Relaxed structures: Fm-3m Ag(111) on Pm-3m AuZn(111)

7 cells of Ag(111) on 3 of AuZn(111), with [2-31] along [1-21]; the film is strained by +0.7% and +0.7% in the plane and −0.4% along its normal. The learned potential PET-MAD placed the film on the substrate, for up to three pairs of terminations. DFT then relaxed up to 6 Å on each side of the interface, with the rest of the substrate held and the rest of the film rigid, and the same atoms of each slab alone.

The strained slab of Fm-3m Ag(111) alone (Ag35), relaxed in r2SCAN+rVV10:
35
Lattice="0 7.691 0 -6.6606 -3.8455 0 0 0 22.4" pbc="T T F"
Ag -6.645 -3.832 6.518
Ag -5.694 -1.088 6.519
Ag -2.84 -0.537 6.516
Ag -4.744 1.659 6.52
Ag -1.889 2.208 6.52
Ag -3.791 4.407 6.519
Ag -0.937 4.957 6.52
Ag -5.378 -2.735 8.87
Ag -4.425 0.012 8.866
Ag -1.572 0.561 8.867
Ag -6.328 2.21 8.866
Ag -3.475 2.76 8.866
Ag -0.618 3.308 8.866
Ag -2.522 5.505 8.867
Ag -4.11 -1.636 11.199
Ag -6.013 0.562 11.199
Ag -3.158 1.111 11.199
Ag -0.304 1.661 11.199
Ag -5.061 3.309 11.199
Ag -2.207 3.858 11.199
Ag -1.255 6.605 11.199
Ag -6.645 -3.836 13.538
Ag -5.693 -1.089 13.538
Ag -2.839 -0.54 13.538
Ag -4.742 1.658 13.538
Ag -1.887 2.207 13.538
Ag -3.79 4.405 13.538
Ag -0.936 4.954 13.538
Ag -5.379 -2.736 15.884
Ag -4.427 0.011 15.884
Ag -1.573 0.56 15.884
Ag -6.33 2.209 15.884
Ag -3.476 2.758 15.884
Ag -0.621 3.307 15.884
Ag -2.524 5.505 15.884

The interface (Ag35Au21Zn21), relaxed in r2SCAN+rVV10:
77
Lattice="0 7.691 0 -6.6606 -3.8455 0 0 0 36" pbc="T T F"
Zn -6.658 1.278 6.576
Zn -2.218 1.277 6.576
Zn -4.438 5.123 6.576
Au -4.438 -0.005 7.159
Au -6.658 3.841 7.159
Au -2.217 3.841 7.159
Zn -6.657 -1.285 7.911
Zn -4.437 2.56 7.911
Zn -2.217 6.406 7.911
Au -2.222 1.274 9.221
Au -4.442 5.119 9.221
Au -0.002 5.119 9.221
Zn -4.443 -0.005 9.939
Zn -2.222 3.841 9.939
Zn -0.002 7.686 9.939
Au -4.444 2.559 10.833
Au -0.003 2.559 10.833
Au -2.223 6.404 10.833
Zn -4.44 -2.564 11.807
Zn -2.22 1.282 11.807
Zn 0 5.127 11.807
Au -4.44 0 12.714
Au 0 0 12.714
Au -2.22 3.845 12.714
Zn -2.22 -1.279 13.447
Zn -4.443 2.565 13.603
Zn -0.002 2.567 13.639
Au -2.236 1.254 14.561
Au -4.41 5.14 14.554
Au -0.037 5.165 14.559
Zn -6.598 -3.775 15.337
Zn -4.532 0.035 15.333
Zn -2.207 3.763 15.336
Au -2.236 -1.266 16.03
Au -4.462 2.574 16.374
Au -0.013 2.587 16.46
Zn -2.255 1.675 17.621
Zn -4.767 4.93 17.624
Zn -6.328 1.123 17.652
Au -4.082 -0.244 17.849
Au -0.412 -0.173 17.847
Au -2.19 4.302 17.845
Ag -4.442 2.592 19.517
Ag -2.476 0.396 20.043
Ag -3.527 5.401 20.038
Ag -0.675 5.833 20.053
Ag -6.268 -2.866 20.155
Ag -5.468 -0.099 20.162
Ag -1.6 3.056 20.162
Ag -4.1 0.992 22.345
Ag -6.007 3.102 22.347
Ag -3.228 3.698 22.344
Ag -5.068 -1.777 22.426
Ag -2.229 -1.251 22.397
Ag -1.26 1.472 22.428
Ag -0.35 4.244 22.43
Ag -3.806 -0.706 24.724
Ag -0.951 -0.157 24.724
Ag -5.709 1.492 24.724
Ag -2.854 2.041 24.724
Ag 0.001 2.59 24.724
Ag -4.757 4.238 24.724
Ag -1.903 4.788 24.724
Ag -6.341 -2.906 27.062
Ag -5.389 -0.159 27.062
Ag -2.534 0.39 27.062
Ag -4.438 2.587 27.062
Ag -1.583 3.137 27.062
Ag -3.486 5.334 27.062
Ag -0.631 5.884 27.062
Ag -5.074 -1.806 29.409
Ag -2.22 -1.257 29.409
Ag -4.123 0.941 29.409
Ag -1.268 1.49 29.409
Ag -6.026 3.138 29.409
Ag -3.171 3.688 29.409
Ag -0.317 4.237 29.409
